Relaxed crystal structures

NaPt (P-6m2), relaxed in r2SCAN:
{"group": "P-6m2", "cell": {"a": 2.81, "c": 4.828}, "sites": [["Na", "1a", 0, 0, 0], ["Pt", "1d", "1/3", "2/3", 0.5]]}

RuB (P-6m2), relaxed in PBEsol:
{"group": "P-6m2", "cell": {"a": 2.84, "c": 2.839}, "sites": [["Ru", "1a", 0, 0, 0], ["B", "1d", "1/3", "2/3", 0.5]]}

ZnAl (R-3m), relaxed in r2SCAN:
{"group": "R-3m", "cell": {"a": 2.821, "c": 13.288}, "sites": [["Zn", "3a", 0, 0, 0], ["Al", "3b", 0, 0, 0.5]]}

RuOs (P-6m2), relaxed in r2SCAN:
{"group": "P-6m2", "cell": {"a": 2.72, "c": 4.294}, "sites": [["Ru", "1a", 0, 0, 0], ["Os", "1d", "1/3", "2/3", 0.5]]}

Ta2S3 (P-62m), relaxed in r2SCAN:
{"group": "P-62m", "cell": {"a": 5.677, "c": 3.192}, "sites": [["Ta", "2c", "1/3", "2/3", 0], ["S", "3g", 0.3223, 0, 0.5]]}

TaS (P-6m2), relaxed in PBEsol:
{"group": "P-6m2", "cell": {"a": 3.238, "c": 3.303}, "sites": [["Ta", "1a", 0, 0, 0], ["S", "1d", "1/3", "2/3", 0.5]]}

TiTe (P-6m2), relaxed in PBEsol:
{"group": "P-6m2", "cell": {"a": 3.609, "c": 3.617}, "sites": [["Ti", "1a", 0, 0, 0], ["Te", "1d", "1/3", "2/3", 0.5]]}
